Relaxed surfaces of SbHfLu7W11O48 (P1)

Miller indices refer to the conventional cell with roughly a = 9.9 Å, b = 13.7 Å, c = 9.8 Å, alpha = 89.9°, beta = 90.0°, gamma = 89.8°. A slab's termination, or an adsorbate's site, needn't be the most stable one. Unless it was free, the lattice is the bulk crystal's, which may come from another functional.

A (010) slab (1 Hf, 7 Lu, 48 O, 1 Sb and 11 W atoms), relaxed in r2SCAN with the first 28 atoms held:
68
Lattice="9.8633 0 0 -0.0105 9.9848 0 0 0 28.6093" pbc="T T F"
O 6.359 6.31 11.751
O 3.867 1.244 11.908
O 5.861 3.466 12.081
O 4.169 8.2 12.155
Hf 7.399 4.645 12.44
Lu 2.549 9.71 12.505
O 0.777 1.019 12.776
W 8.896 1.279 12.843
O 9.098 5.873 12.759
W 0.992 6.233 12.817
O 8.547 3.027 13.113
O 1.257 7.955 13.117
O 8.201 0.284 14.131
O 1.768 5.27 14.092
O 6.809 5.137 14.371
O 3.08 0.105 14.599
O 3.569 2.876 15.408
O 6.382 7.848 15.385
O 5.653 0.873 15.711
W 6.084 6.13 15.683
W 3.901 1.164 15.758
O 4.341 5.849 15.761
Lu 2.491 4.673 16.063
Lu 7.433 9.676 16.09
O 0.793 3.334 16.486
O 9.135 8.353 16.554
O 8.581 1.364 16.902
O 1.31 6.329 16.884
O 7.967 4.74 7.749
O 1.822 9.855 7.736
O 1.575 7.124 8.548
O 8.566 2.088 8.615
O 0.71 4.217 8.804
W 8.821 3.836 8.921
W 1.108 8.831 8.907
O 9.171 9.065 8.887
Lu 7.511 0.362 9.362
Lu 2.455 5.323 9.357
O 5.86 1.669 9.621
O 4.254 6.603 9.767
O 3.623 3.699 10.016
O 6.191 8.696 10.085
O 1.761 9.274 10.522
O 8.198 4.293 10.576
Sb 4.757 2.497 10.862
W 5.242 7.468 10.94
O 8.184 0.742 11.322
O 1.725 5.787 11.275
O 6.813 5.651 17.227
O 3.309 0.751 17.381
W 9.661 2.512 17.718
W 0.296 7.507 17.743
O 3.256 4.23 18.067
O 6.593 9.215 18.052
O 1.307 8.668 18.641
O 8.708 3.691 18.652
O 0.838 1.617 18.835
O 9.122 6.64 18.888
Lu 7.357 5.322 19.225
Lu 2.61 0.352 19.295
W 3.898 3.837 19.695
O 5.695 4.092 19.716
W 6.034 8.797 19.704
O 4.259 9.13 19.852
O 6.407 7.057 20.018
O 3.465 2.132 20.111
O 3.162 4.888 20.828
O 6.893 9.765 20.825

A (010) slab (1 Hf, 7 Lu, 48 O, 1 Sb and 11 W atoms), relaxed in r2SCAN with the first 26 atoms held:
68
Lattice="9.8633 0 0 -0.0105 9.9848 0 0 0 28.7496" pbc="T T F"
O 8.646 3.7 11.826
O 1.318 8.671 11.805
O 0.793 1.663 12.117
O 9.108 6.687 12.176
Lu 7.423 5.324 12.601
Lu 2.479 0.352 12.654
O 5.637 4.096 12.818
W 3.881 3.86 12.94
W 5.999 8.818 12.967
O 4.254 9.121 12.998
O 6.284 7.086 13.229
O 3.542 2.159 13.305
O 3.219 4.898 14.215
O 6.796 9.763 14.239
O 8.043 4.792 14.624
O 1.701 9.87 14.619
O 8.621 2.128 15.619
O 1.448 7.148 15.592
W 8.829 3.857 15.909
O 0.693 4.2 15.892
W 1.072 8.845 15.929
O 9.179 9.058 16.059
Lu 7.4 0.38 16.255
Lu 2.555 5.324 16.257
O 5.843 1.77 16.584
O 4.266 6.662 16.737
O 6.793 5.193 7.809
O 3.031 0.201 7.917
O 6.427 7.916 8.621
O 3.48 2.934 8.658
O 5.655 0.899 8.882
O 4.24 5.903 8.938
W 3.873 1.207 9.017
W 6.031 6.19 8.974
Lu 2.561 4.697 9.431
Lu 7.301 9.682 9.441
O 0.79 3.39 9.778
O 9.086 8.416 9.847
O 1.229 6.345 10.04
O 8.604 1.372 10.05
O 6.683 5.767 10.591
O 3.324 0.81 10.677
W 9.635 2.521 10.938
W 0.26 7.519 10.966
O 3.12 4.326 11.404
O 6.652 9.321 11.394
O 3.578 3.699 17.093
O 6.235 8.69 17.167
O 1.851 9.364 17.442
O 8.136 4.383 17.492
Sb 4.749 2.515 17.906
W 5.231 7.484 17.979
O 1.573 5.852 18.192
O 8.232 0.86 18.267
O 3.845 1.263 18.942
O 6.275 6.313 18.881
O 5.865 3.507 19.079
O 4.138 8.282 19.112
Hf 7.476 4.656 19.309
Lu 2.442 9.739 19.403
W 0.939 6.273 19.805
O 0.77 1 19.924
W 8.863 1.327 19.866
O 8.99 5.913 19.876
O 1.332 7.995 20.136
O 8.474 3.107 20.152
O 1.743 5.304 20.961
O 8.079 0.381 21.052
